Relaxed structures: Mg2RhAl3

Films of Mg2RhAl3 with (10-10) faces were cut to different thicknesses. Each has the bulk's composition, and bare surfaces. Indices refer to the conventional cell of the ordered crystal (P63/mmc). The in-plane lattice was held at the bulk's, and all atoms relaxed.

Mg2RhAl3 (P63/mmc), relaxed in PBEsol:
{"group": "P6_3/mmc", "cell": {"a": 5.247, "c": 8.37}, "sites": [["Al", "6h", 0.1654, 0.3308, 0.75], ["Mg", "4f", "1/3", "2/3", 0.0569], ["Rh", "2a", 0, 0, 0]]}

Mg2RhAl3 (P63/mmc), relaxed in r2SCAN+SOC:
{"group": "P6_3/mmc", "cell": {"a": 5.244, "c": 8.402}, "sites": [["Al", "6h", 0.1651, 0.3302, 0.75], ["Mg", "4f", "1/3", "2/3", 0.0565], ["Rh", "2a", 0, 0, 0]]}

The (10-10) surface of Mg2RhAl3 (P63/mmc), 4.5 Å film, relaxed in r2SCAN:
12
Lattice="5.2456 0 0 0 8.3979 0 0 0 16.0293" pbc="T T F"
Al 2.623 2.099 6.464
Mg 0 0.477 6.653
Mg 0 3.722 6.653
Al 1.304 6.298 7.239
Al 3.941 6.298 7.239
Rh 2.623 0 8.015
Rh 2.623 4.199 8.015
Al 1.304 2.099 8.79
Al 3.941 2.099 8.79
Mg 0 4.676 9.377
Mg 0 7.921 9.377
Al 2.623 6.298 9.566

The (10-10) surface of Mg2RhAl3 (P63/mmc), 4.5 Å film, relaxed in PBEsol:
12
Lattice="5.2471 0 0 0 8.3695 0 0 0 16.0293" pbc="T T F"
Al 2.624 2.092 6.459
Mg 0 0.475 6.643
Mg 0 3.71 6.643
Al 1.304 6.277 7.229
Al 3.944 6.277 7.229
Rh 2.624 0 8.015
Rh 2.624 4.185 8.015
Al 1.304 2.092 8.801
Al 3.944 2.092 8.801
Mg 0 4.66 9.386
Mg 0 7.894 9.386
Al 2.624 6.277 9.571

The (10-10) surface of Mg2RhAl3 (P63/mmc), 9.1 Å film, relaxed in r2SCAN:
24
Lattice="5.2456 0 0 0 8.3979 0 0 0 20.5733" pbc="T T F"
Al 2.623 2.099 6.425
Mg 0 0.475 6.711
Mg 0 3.724 6.711
Al 1.306 6.298 7.231
Al 3.94 6.298 7.231
Rh 2.623 4.217 8.01
Rh 2.623 8.38 8.01
Al 1.331 2.099 8.76
Al 3.915 2.099 8.76
Al 2.623 6.298 9.505
Mg 0 4.686 9.586
Mg 0 7.911 9.586
Mg 2.623 0.487 10.987
Mg 2.623 3.712 10.987
Al 0 2.099 11.069
Al 1.292 6.298 11.814
Al 3.954 6.298 11.814
Rh 0 0.018 12.563
Rh 0 4.181 12.563
Al 1.317 2.099 13.342
Al 3.929 2.099 13.342
Mg 2.623 4.674 13.863
Mg 2.623 7.923 13.863
Al 0 6.298 14.148

The (10-10) surface of Mg2RhAl3 (P63/mmc), 9.1 Å film, relaxed in PBEsol:
24
Lattice="5.2471 0 0 0 8.3695 0 0 0 20.5733" pbc="T T F"
Al 2.624 2.092 6.413
Mg 0 0.473 6.701
Mg 0 3.712 6.701
Al 1.305 6.277 7.226
Al 3.942 6.277 7.226
Rh 2.624 4.202 8.021
Rh 2.624 8.352 8.021
Al 1.329 2.092 8.757
Al 3.918 2.092 8.757
Al 2.624 6.277 9.507
Mg 0 4.671 9.585
Mg 0 7.883 9.585
Mg 2.624 0.487 10.988
Mg 2.624 3.698 10.988
Al 0 2.092 11.067
Al 1.294 6.277 11.816
Al 3.953 6.277 11.816
Rh 0 0.017 12.553
Rh 0 4.168 12.553
Al 1.318 2.092 13.348
Al 3.929 2.092 13.348
Mg 2.624 4.658 13.873
Mg 2.624 7.896 13.873
Al 0 6.277 14.161

The (10-10) surface of Mg2RhAl3 (P63/mmc), 13.6 Å film, relaxed in r2SCAN:
36
Lattice="5.2456 0 0 0 8.3979 0 0 0 25.1173" pbc="T T F"
Al 2.623 2.099 6.454
Mg 0 0.479 6.722
Mg 0 3.72 6.722
Al 1.305 6.298 7.223
Al 3.941 6.298 7.223
Rh 2.623 4.22 7.966
Rh 2.623 8.376 7.966
Al 1.339 2.099 8.782
Al 3.907 2.099 8.782
Al 2.623 6.298 9.494
Mg 0 4.686 9.583
Mg 0 7.911 9.583
Mg 2.623 0.489 11.045
Mg 2.623 3.71 11.045
Al 0 2.099 11.053
Al 1.307 6.298 11.811
Al 3.938 6.298 11.811
Rh 0 0 12.559
Rh 0 4.199 12.559
Al 1.307 2.099 13.306
Al 3.938 2.099 13.306
Mg 2.623 4.687 14.072
Al 0 6.298 14.064
Mg 2.623 7.909 14.072
Mg 0 0.487 15.534
Mg 0 3.712 15.534
Al 2.623 2.099 15.624
Al 1.339 6.298 16.335
Al 3.907 6.298 16.335
Rh 2.623 0.021 17.152
Rh 2.623 4.178 17.152
Al 1.305 2.099 17.894
Al 3.941 2.099 17.894
Mg 0 4.678 18.395
Mg 0 7.919 18.395
Al 2.623 6.298 18.664

The (10-10) surface of Mg2RhAl3 (P63/mmc), 13.6 Å film, relaxed in PBEsol:
36
Lattice="5.2471 0 0 0 8.3695 0 0 0 25.1173" pbc="T T F"
Al 2.624 2.092 6.443
Mg 0 0.479 6.713
Mg 0 3.706 6.713
Al 1.305 6.277 7.216
Al 3.942 6.277 7.216
Rh 2.624 4.205 7.979
Rh 2.624 8.35 7.979
Al 1.338 2.092 8.781
Al 3.909 2.092 8.781
Al 2.624 6.277 9.495
Mg 0 4.671 9.582
Mg 0 7.883 9.582
Mg 2.624 0.488 11.043
Mg 2.624 3.697 11.043
Al 0 2.092 11.05
Al 1.309 6.277 11.81
Al 3.938 6.277 11.81
Rh 0 0 12.559
Rh 0 4.185 12.559
Al 1.309 2.092 13.307
Al 3.938 2.092 13.307
Mg 2.624 4.673 14.074
Al 0 6.277 14.067
Mg 2.624 7.882 14.074
Mg 0 0.487 15.536
Mg 0 3.698 15.536
Al 2.624 2.092 15.622
Al 1.338 6.277 16.336
Al 3.909 6.277 16.336
Rh 2.624 0.02 17.139
Rh 2.624 4.165 17.139
Al 1.305 2.092 17.901
Al 3.942 2.092 17.901
Mg 0 4.664 18.405
Mg 0 7.89 18.405
Al 2.624 6.277 18.674

The (10-10) surface of Mg2RhAl3 (P63/mmc), 13.6 Å film, relaxed in r2SCAN+SOC:
36
Lattice="5.2445 0 0 0 8.4018 0 0 0 25.1173" pbc="T T F"
Al 2.622 2.1 6.454
Mg 0 0.479 6.724
Mg 0 3.722 6.724
Al 1.305 6.301 7.224
Al 3.94 6.301 7.224
Rh 2.622 4.222 7.969
Rh 2.622 8.381 7.969
Al 1.338 2.1 8.782
Al 3.906 2.1 8.782
Al 2.622 6.301 9.494
Mg 0 4.688 9.584
Mg 0 7.915 9.584
Mg 2.622 0.488 11.046
Mg 2.622 3.713 11.046
Al 0 2.1 11.054
Al 1.307 6.301 11.812
Al 3.937 6.301 11.812
Rh 0 0 12.559
Rh 0 4.201 12.559
Al 1.307 2.1 13.305
Al 3.937 2.1 13.305
Mg 2.622 4.689 14.071
Al 0 6.301 14.064
Mg 2.622 7.914 14.071
Mg 0 0.487 15.533
Mg 0 3.714 15.533
Al 2.622 2.1 15.623
Al 1.338 6.301 16.335
Al 3.906 6.301 16.335
Rh 2.622 0.021 17.149
Rh 2.622 4.18 17.149
Al 1.305 2.1 17.893
Al 3.94 2.1 17.893
Mg 0 4.68 18.393
Mg 0 7.923 18.393
Al 2.622 6.301 18.663
